Relaxed surfaces of LuF3 (Pnma)

Miller indices refer to the conventional cell with roughly a = 6.1 Å, b = 6.8 Å, c = 4.5 Å. A slab's termination, or an adsorbate's site, needn't be the most stable one. Unless it was free, the lattice is the bulk crystal's, which may come from another functional.

A (010) slab (24 F and 8 Lu atoms), relaxed in r2SCAN:
32
Lattice="4.5141 0 0 0 6.0856 0 0 0 27.8958" pbc="T T F"
F 3.765 2.09 7.641
F 3.006 5.133 7.641
F 1.636 2.816 8.756
F 0.621 5.859 8.756
Lu 2.549 0.774 8.874
Lu 4.222 3.817 8.874
F 3.832 2.036 10.184
F 2.939 5.079 10.184
F 1.596 0.974 10.97
F 0.661 4.017 10.97
F 4 0.177 12.276
Lu 0.223 2.232 12.262
F 2.771 3.22 12.276
Lu 2.034 5.274 12.262
F 1.632 1.004 13.517
F 0.625 4.047 13.517
F 3.889 2.039 14.379
F 2.882 5.081 14.379
Lu 2.48 0.811 15.634
F 1.743 2.866 15.62
Lu 4.291 3.854 15.634
F 0.514 5.909 15.62
F 3.853 2.068 16.926
F 2.918 5.111 16.926
F 1.575 1.007 17.712
F 0.682 4.05 17.712
Lu 0.292 2.269 19.022
Lu 1.965 5.312 19.022
F 3.893 0.227 19.139
F 2.878 3.27 19.139
F 1.508 0.953 20.255
F 0.749 3.996 20.255

A (101) slab (36 F and 12 Lu atoms), relaxed in r2SCAN:
48
Lattice="6.7505 0 0 0 7.5771 0 0 0 26.7254" pbc="T T F"
F 1.688 2.827 7.844
F 1.688 6.524 8.419
F 3.724 0.615 8.587
F 6.401 0.615 8.587
Lu 1.688 1.022 9.22
Lu 1.688 4.538 9.162
F 3.826 5.249 9.424
F 6.299 5.249 9.424
F 0.287 2.895 9.885
F 3.089 2.895 9.885
Lu 5.063 7.226 9.959
Lu 5.063 3.715 10.547
F 0.442 7.448 10.832
F 2.933 7.448 10.832
F 5.063 1.531 11.132
F 1.688 4.918 11.265
F 5.063 5.756 11.715
F 1.688 1.816 12.142
F 3.789 3.444 12.312
F 6.336 3.444 12.312
Lu 1.688 7.314 12.686
Lu 1.688 3.761 13.133
F 3.808 0.283 13.275
F 6.318 0.283 13.275
F 0.433 5.586 13.45
F 2.942 5.586 13.45
Lu 5.063 2.108 13.592
Lu 5.063 6.132 14.04
F 0.414 2.425 14.414
F 2.961 2.425 14.414
F 5.063 4.053 14.583
F 1.688 0.113 15.01
F 5.063 0.952 15.46
F 1.688 4.339 15.594
F 3.817 5.998 15.893
F 6.308 5.998 15.893
Lu 1.688 2.155 16.179
F 3.662 2.974 16.841
F 6.464 2.974 16.841
Lu 1.688 6.221 16.766
F 0.451 0.621 17.301
F 2.924 0.621 17.301
Lu 5.063 4.848 17.505
Lu 5.063 1.331 17.564
F 0.349 5.255 18.138
F 3.026 5.255 18.138
F 5.063 6.923 18.306
F 5.063 3.042 18.881

A (121) slab (60 F and 20 Lu atoms), relaxed in r2SCAN:
80
Lattice="7.5771 0 0 -2.1985 9.9069 0 0 0 27.1773" pbc="T T F"
F -0.032 4.527 7.282
F 3.631 5.05 7.628
F 3.377 9.22 7.718
F 5.598 7.164 7.785
F 0.165 8.697 7.775
Lu 5.686 5.128 8.259
F 2.815 2.752 8.505
Lu 1.72 4.559 8.602
F 7.24 1.144 8.83
Lu -1.786 9.055 8.888
Lu 1.866 8.913 9.066
F 2.069 6.67 9.218
F 5.562 3.324 9.4
F 2.344 0.408 9.582
F -0.125 5.326 9.624
F 3.983 8.198 9.887
F 4.785 0.896 10.061
F 0.964 2.94 10.166
F 5.092 5.91 10.165
F -0.552 7.828 10.164
F 2.987 4.515 10.365
Lu 3.026 2.207 10.632
Lu 6.635 1.999 10.772
F 0.167 0.074 11.014
Lu 3.255 6.592 11.313
F 1.917 8.407 11.263
Lu -0.809 6.26 11.627
F -0.644 4.029 11.874
F 1.288 5.814 11.915
F 4.778 2.566 11.968
F 5.073 7.618 12.122
F 2.693 0.691 12.158
F 4.468 5.184 12.511
F 2.383 3.237 12.569
F 5.793 0.022 12.736
F 0.166 1.815 12.769
F -0.172 8.117 12.796
Lu -1.912 9.503 13.211
F 2.813 7.368 13.395
Lu 1.64 9.274 13.403
Lu 0.558 3.817 13.775
F -0.614 5.724 13.783
Lu 4.111 3.589 13.966
F 4.231 1.369 14.409
F 6.181 3.162 14.441
F 2.371 4.974 14.381
F -0.184 9.855 14.609
F 5.307 7.908 14.666
F 1.704 2.493 15.02
F 4.703 5.474 15.056
F 7.196 0.618 15.21
F 0.91 7.277 15.262
F 2.842 9.063 15.303
Lu 3.007 6.831 15.55
F 0.281 4.684 15.915
Lu -1.056 6.5 15.865
F 4.23 3.111 16.163
Lu 5.339 1.186 16.405
Lu 1.371 0.978 16.545
F -0.789 8.577 16.812
F 3.433 0.244 17.012
F 2.751 5.264 17.013
F 4.683 7.182 17.012
F -0.388 2.289 17.116
F 5.792 4.893 17.291
F 2.053 2.776 17.596
F 2.323 7.766 17.553
F 4.214 9.767 17.777
F 0.13 6.422 17.96
Lu 0.333 4.179 18.111
F 4.734 2.041 18.347
Lu 3.985 4.037 18.29
Lu 0.479 8.532 18.575
F 1.582 0.432 18.672
Lu 4.09 7.964 18.919
F 2.034 4.394 19.402
F 4.177 5.927 19.392
F 6.399 3.872 19.46
F -1.432 8.042 19.549
F 2.231 8.564 19.896

A (111) slab (48 F and 16 Lu atoms), relaxed in r2SCAN:
64
Lattice="7.5771 0 0 2.6893 7.6625 0 0 0 27.7688" pbc="T T F"
F 2.517 1.165 7.553
F 7.265 3.589 7.739
F 5.098 5.675 8.046
F 3.065 7.359 8.322
F 5.998 1.417 8.545
Lu 8.187 1.807 8.499
F 2.487 3.34 8.623
F 8.693 5.543 8.767
Lu 3.956 1.71 9.038
Lu 3.212 5.387 9.237
Lu 6.694 5.043 9.308
F 4.865 3.662 9.414
F 7.064 7.324 9.792
F 1.935 1.079 10.127
F 7.701 3.166 10.209
F 4.875 6.049 10.567
F 2.421 6.803 10.83
F 2.799 4.172 11.141
F 4.359 1.764 11.171
F 7.741 5.43 11.379
Lu 8.122 7.593 11.839
F 7.247 1.31 11.955
Lu 4.125 7.554 12.042
F 5.833 3.72 12.067
F 2.056 2.016 12.508
Lu 7.899 3.476 12.451
F 6.177 7.206 12.677
Lu 3.874 3.314 12.827
F 4.226 5.546 13.082
F 9.322 6.809 13.413
F 5.073 1.47 13.517
F 2.021 4.215 13.743
F 7.264 5.049 14.026
F 1.522 0.131 14.252
F 7.539 2.455 14.356
F 5.059 3.718 14.687
Lu 5.411 5.949 14.942
F 3.107 2.057 15.092
Lu 8.963 5.788 15.318
F 7.229 7.248 15.261
Lu 5.16 1.709 15.727
F 3.452 5.543 15.702
F 6.926 0.291 15.814
Lu 1.163 1.671 15.93
F 1.544 3.833 16.389
F 6.485 5.091 16.628
F 4.926 7.5 16.598
F 6.863 2.461 16.938
F 4.41 3.215 17.201
F 4.661 0.522 17.642
F 9.161 6.098 17.56
F 2.221 1.939 17.977
F 4.419 5.602 18.355
Lu 6.073 3.877 18.531
Lu 2.59 4.221 18.461
Lu 5.329 7.554 18.731
F 8.169 3.721 19.002
F 6.798 5.924 19.146
F 0.598 0.184 19.224
Lu 8.675 7.457 19.27
F 6.219 1.905 19.447
F 4.187 3.589 19.723
F 2.02 5.675 20.029
F 4.078 0.436 20.215
